Relaxed structures: P6/mmm LaCu2(0001) on Fm-3m Cu(111)

1 cell of LaCu2(0001) on 3 of Cu(111), with [2-1-10] along [1-21]; the film is strained by +2.1% and +2.1% in the plane and −3.1% along its normal. The learned potential PET-MAD placed the film on the substrate, for up to three pairs of terminations. DFT then relaxed up to 6 Å on each side of the interface, with the rest of the substrate held and the rest of the film rigid, and the same atoms of each slab alone.

The interface (24 Cu and 3 La atoms), relaxed in r2SCAN+rVV10:
27
Lattice="0 4.3716 0 -3.7859 -2.1858 0 0 0 34.56" pbc="T T F"
Cu -3.785 0.724 6.895
Cu -1.261 0.724 6.895
Cu -2.523 2.909 6.895
Cu -2.524 1.452 8.922
Cu 0 1.452 8.922
Cu -1.262 3.638 8.922
Cu -2.519 0.002 10.955
Cu -3.781 2.188 10.955
Cu -1.257 2.188 10.955
Cu -3.774 0.728 12.995
Cu -1.251 0.728 13.002
Cu -2.513 2.915 13.001
Cu -3.78 -0.723 15.041
Cu -1.257 -0.724 15.042
Cu -2.52 1.46 15.041
Cu -2.533 0.014 17.085
Cu -3.78 2.172 17.081
Cu -1.24 2.2 17.081
Cu -1.245 0.733 19.048
Cu -2.51 2.913 19.048
La -3.772 0.731 20.692
Cu -1.247 0.739 22.514
Cu -2.517 2.911 22.515
La -3.78 0.733 24.396
Cu -1.245 0.736 26.289
Cu -2.508 2.922 26.29
La -3.77 0.736 27.869

The strained slab of P6/mmm LaCu2(0001) alone (6 Cu and 3 La atoms), relaxed in r2SCAN+rVV10:
9
Lattice="0 4.3716 0 -3.7859 -2.1858 0 0 0 22.4" pbc="T T F"
Cu -1.251 0.713 6.738
Cu -2.505 2.911 6.737
La -3.771 0.72 8.411
Cu -1.24 0.732 10.316
Cu -2.513 2.899 10.317
La -3.768 0.724 12.15
Cu -1.233 0.728 14.043
Cu -2.496 2.914 14.044
La -3.758 0.728 15.623

The interface (24 Cu and 3 La atoms), relaxed in r2SCAN+rVV10:
27
Lattice="0 4.3716 0 -3.7859 -2.1858 0 0 0 35.84" pbc="T T F"
Cu -3.785 0.724 7.106
Cu -1.261 0.724 7.106
Cu -2.523 2.909 7.106
Cu -2.524 1.452 9.133
Cu 0 1.452 9.133
Cu -1.262 3.638 9.133
Cu -2.519 0.002 11.166
Cu -3.781 2.188 11.166
Cu -1.257 2.188 11.166
Cu -2.519 -1.451 13.212
Cu -3.781 0.732 13.209
Cu -1.259 0.731 13.211
Cu -2.527 1.495 15.25
Cu -0.028 1.453 15.249
Cu -1.24 3.638 15.248
Cu -2.521 0.005 17.146
Cu -0.002 0.009 17.415
Cu -1.261 2.199 17.416
La -2.557 0.078 19.848
Cu -0.036 0.071 21.663
Cu -1.3 2.252 21.663
La -2.565 0.061 23.506
Cu -0.034 0.064 25.309
Cu -1.296 2.25 25.309
La -2.552 0.066 27.179
Cu -0.027 0.07 28.848
Cu -1.291 2.255 28.851

The strained slab of P6/mmm LaCu2(0001) alone (6 Cu and 3 La atoms), relaxed in r2SCAN+rVV10:
9
Lattice="0 4.3716 0 -3.7859 -2.1858 0 0 0 22.4" pbc="T T F"
La -2.556 0.057 6.704
Cu -0.037 0.05 8.328
Cu -1.29 2.25 8.328
La -2.558 0.057 10.24
Cu -0.031 0.06 12.077
Cu -1.293 2.246 12.077
La -2.548 0.062 13.946
Cu -0.024 0.066 15.615
Cu -1.288 2.252 15.619
